Relaxed crystal structures

Rb2(SH)I (P21/m), relaxed in r2SCAN+rVV10:
{"group": "P2_1/m", "cell": {"a": 7.11, "b": 5.168, "c": 9.53, "beta": 99.32}, "sites": [["Rb", "2e", 0.2142, 0.25, 0.3559], ["Rb", "2e", 0.2658, 0.25, 0.9039], ["H", "2e", 0.6347, 0.25, 0.7576], ["S", "2e", 0.7684, 0.25, 0.8752], ["I", "2e", 0.7171, 0.25, 0.3675]]}

Rb2(SH)Br (P21/m), relaxed in r2SCAN+rVV10:
{"group": "P2_1/m", "cell": {"a": 6.83, "b": 5.032, "c": 9.218, "beta": 98.27}, "sites": [["Rb", "2e", 0.2208, 0.25, 0.3755], ["Rb", "2e", 0.2644, 0.25, 0.8929], ["H", "2e", 0.6298, 0.25, 0.7467], ["S", "2e", 0.7655, 0.25, 0.868], ["Br", "2e", 0.7208, 0.25, 0.367]]}

Rb2(SeH)I (P21/m), relaxed in r2SCAN+rVV10:
{"group": "P2_1/m", "cell": {"a": 7.191, "b": 5.298, "c": 9.622, "beta": 98.79}, "sites": [["Rb", "2e", 0.2174, 0.25, 0.3613], ["Rb", "2e", 0.2724, 0.25, 0.8929], ["H", "2e", 0.638, 0.25, 0.7475], ["Se", "2e", 0.7739, 0.25, 0.8783], ["I", "2e", 0.7203, 0.25, 0.3714]]}

Cs2(SH)I (P21/m), relaxed in r2SCAN+rVV10:
{"group": "P2_1/m", "cell": {"a": 7.64, "b": 6.318, "c": 8.42, "beta": 122.58}, "sites": [["Cs", "2e", 0.2318, 0.25, 0.3407], ["Cs", "2e", 0.2602, 0.25, 0.8875], ["H", "2e", 0.7348, 0.25, 0.7248], ["S", "2e", 0.7431, 0.25, 0.8889], ["I", "2e", 0.7578, 0.25, 0.3867]]}

K2(SH)I (P21/m), relaxed in r2SCAN+rVV10:
{"group": "P2_1/m", "cell": {"a": 6.817, "b": 4.916, "c": 9.201, "beta": 98.22}, "sites": [["K", "2e", 0.2151, 0.25, 0.3529], ["K", "2e", 0.2635, 0.25, 0.9022], ["H", "2e", 0.6308, 0.25, 0.7569], ["S", "2e", 0.7682, 0.25, 0.8777], ["I", "2e", 0.7205, 0.25, 0.3706]]}

K2(SeH)Br (P21/m), relaxed in r2SCAN+rVV10:
{"group": "P2_1/m", "cell": {"a": 6.656, "b": 4.88, "c": 8.995, "beta": 97.46}, "sites": [["K", "2e", 0.2214, 0.25, 0.377], ["K", "2e", 0.2714, 0.25, 0.8788], ["H", "2e", 0.6313, 0.25, 0.7373], ["Se", "2e", 0.7752, 0.25, 0.8759], ["Br", "2e", 0.7252, 0.25, 0.3748]]}
